Relaxed surfaces of Ba2BiNbO6 (R-3)

Miller indices refer to the conventional cell with roughly a = 6.2 Å, c = 15.0 Å. A slab's termination, or an adsorbate's site, needn't be the most stable one. Unless it was free, the lattice is the bulk crystal's, which may come from another functional.

A (01-12) slab (6 Ba, 3 Bi, 3 Nb and 18 O atoms), relaxed in r2SCAN+rVV10 with the first 10 atoms held:
30
Lattice="6.0112 0 0 0 6.0786 0 0 0 26.9076" pbc="T T F"
O 0.072 0.332 12.174
Ba 3.12 0 12.335
Ba 0.089 3.039 12.354
O 3.137 2.708 12.515
O 4.369 4.59 14.23
O 1.578 4.258 14.267
Bi 0.136 0 14.482
Nb 3.141 3.039 14.482
O 1.913 1.489 14.734
O 4.705 1.82 14.696
O 3.202 3.401 7.951
Ba 5.884 3.205 8.192
O 0.138 5.841 8.207
Ba 2.912 6.024 8.191
O 1.161 1.726 9.925
O 4.414 1.173 9.963
Bi 3.003 3.061 10.125
Nb 0.029 0.051 10.152
O 4.958 4.492 10.347
O 1.727 5.03 10.306
O 3.15 3.276 16.624
Ba 3.172 0.029 16.737
Ba 0.175 3.026 16.721
O 0.12 5.791 16.657
O 1.513 1.392 18.407
O 4.796 1.388 18.428
Nb 0.156 6.055 18.497
O 1.568 4.722 18.684
O 4.778 4.693 18.71
Bi 3.17 3.101 18.821

A (01-12) slab (6 Ba, 3 Bi, 3 Nb and 18 O atoms), relaxed in r2SCAN+rVV10:
30
Lattice="6.0112 0 0 0 6.0786 0 0 0 28.603" pbc="T T F"
O 0.418 5.982 8.242
Ba 2.969 5.974 8.43
O 4.587 1.314 9.969
Bi 3.092 2.968 10.091
Nb 0.078 6.025 10.072
O 1.632 1.364 10.248
O 4.695 4.677 10.259
O 1.575 4.708 10.462
O 5.974 0.295 12.081
Ba 0.112 2.984 12.12
O 3.275 2.885 12.219
Ba 3.13 6.07 12.23
O 1.606 4.24 14.098
Bi 0.136 0 14.301
O 1.942 1.494 14.334
Nb 3.141 3.039 14.301
O 4.341 4.584 14.269
O 4.677 1.839 14.505
Ba 3.153 0.008 16.373
O 3.008 3.193 16.384
Ba 0.16 3.095 16.483
O 0.308 5.783 16.522
O 4.708 1.371 18.141
O 1.588 1.401 18.344
O 4.65 4.714 18.355
Nb 0.193 0.054 18.531
Bi 3.19 3.11 18.512
O 1.695 4.764 18.634
Ba 3.314 0.105 20.173
O 5.864 0.097 20.361

A (01-12) slab (10 Ba, 5 Bi, 5 Nb and 30 O atoms), relaxed in r2SCAN+rVV10 with the first 20 atoms held:
50
Lattice="6.0112 0 0 0 6.0786 0 0 0 35.4554" pbc="T T F"
O 4.369 4.59 14.23
O 1.578 4.258 14.267
Bi 0.136 0 14.482
Nb 3.141 3.039 14.482
O 1.913 1.489 14.734
O 4.705 1.82 14.696
O 3.146 3.371 16.448
Ba 3.162 0 16.628
Ba 0.183 3.039 16.609
O 0.199 5.747 16.789
O 4.651 1.219 18.541
O 1.431 1.551 18.503
Nb 0.203 0 18.756
Bi 3.209 3.039 18.756
O 4.987 4.528 19.008
O 1.767 4.86 18.97
O 0.208 0.332 20.722
Ba 3.256 0 20.883
Ba 0.224 3.039 20.902
O 3.272 2.708 21.063
O 3.184 3.387 7.953
Ba 5.873 3.187 8.167
O 0.153 5.818 8.169
Ba 2.897 6.037 8.167
O 4.425 1.154 9.935
O 1.175 1.721 9.874
Nb 0.023 0.04 10.111
Bi 2.981 3.076 10.108
O 4.995 4.462 10.321
O 1.767 5.037 10.281
O 0.103 0.317 12.103
Ba 3.101 0.03 12.364
Ba 0.045 3.034 12.378
O 3.179 2.688 12.558
O 4.403 4.514 22.879
Bi 0.276 0.009 22.952
O 1.665 4.001 22.986
Nb 3.266 2.954 23.064
O 2.145 1.257 23.164
O 4.93 1.749 23.152
O 3.309 3.039 25.17
O 0.243 5.852 25.162
Ba 0.292 2.967 25.274
Ba 3.307 5.986 25.271
O 1.654 1.314 26.998
O 4.91 1.291 27.039
Nb 0.288 5.977 27.009
O 1.7 4.625 27.125
O 4.932 4.582 27.165
Bi 3.299 2.96 27.373
